Computed properties of Cs2Cu2Cl2IBr (Amm2)

Cs2Cu2Cl2IBr was derived from CsCuClBr (Cmcm; itself a constructed crystal) by replacing 50% of the Br by I in an ordered pattern.

The geometry is from r2SCAN (our DFT code, 500 eV cutoff) under symmetry constraints. Single-point runs followed with the hybrid HSE06 (our DFT code). Values from PBEsol (our DFT code) follow a separate relaxation.

Computing times, on virtual CPUs of a shared AMD EPYC server
Method | k-points | One run
r2SCAN (our DFT code) | 7×7×4 | 2 min on 1 CPU
PBEsol (our DFT code) | 7×7×4 | 1.6 min on 1 CPU
r2SCAN+D4 (our DFT code) | 7×7×4 | 74 s on 1 CPU
HSE06 (our DFT code) | 4×4×2 | 58 s on 2 CPUs
DD-RSH-CAM (VASP) | 4×4×2 | not given
One run is the wall time to compute the 8-atom cell from scratch, at fixed geometry with those k-points, plus any analysis of its bands, orbitals and charges, which differs between methods. One run of DD-RSH-CAM (VASP) leaves out the run for its permittivity.

Spin-orbit coupling is left out of the properties listed below, though the crystal holds I. The formation energy's elemental references include the Br2 molecule and the I2 molecule.

The crystal is orthorhombic (Amm2). Its primitive cell in fractional coordinates:
a, b, c = 8.098, 8.098, 7.498 Å; α, β, γ = 90°, 90°, 148.58°
Cl 0.0014 0.9986 0.496
Cl 0.0014 0.9986 0.004
Cu 0.9103 0.0897 0.75
Cu 0.0988 0.9012 0.25
I 0.3214 0.6786 0.75
Br 0.6739 0.3261 0.25
Cs 0.6192 0.3808 0.75
Cs 0.3737 0.6263 0.25

At 0 K, r2SCAN finds no imaginary vibration at the zone centre. Its r2SCAN energy of mixing from CsCuClBr and CsCuClI in the Cmcm structure is +5 meV/atom.

Property | r2SCAN | HSE06 | PBEsol
Band gap (eV) | 2.12 | 3.38 | 1.73
Formation energy (eV/atom) | −1.330 | n/a | −1.169
Volume per atom (Å³) | 32.04 | n/a | 30.50
Mean static permittivity | 6.5 | n/a | 7.0
Bulk modulus (GPa) | n/a | n/a | 20
Harmonic-mean electron mass (m_e) | 0.329 | n/a | 0.295

In r2SCAN the gap is direct; the valence edge is mainly Cu d; the conduction edge is mainly Cs s and Cu s. The hybrid DD-RSH-CAM in the program VASP disagrees on the band gap, giving 5.25 eV. BEEF-vdW in the program VASP disagrees on the volume per atom, giving 34.60 Å³.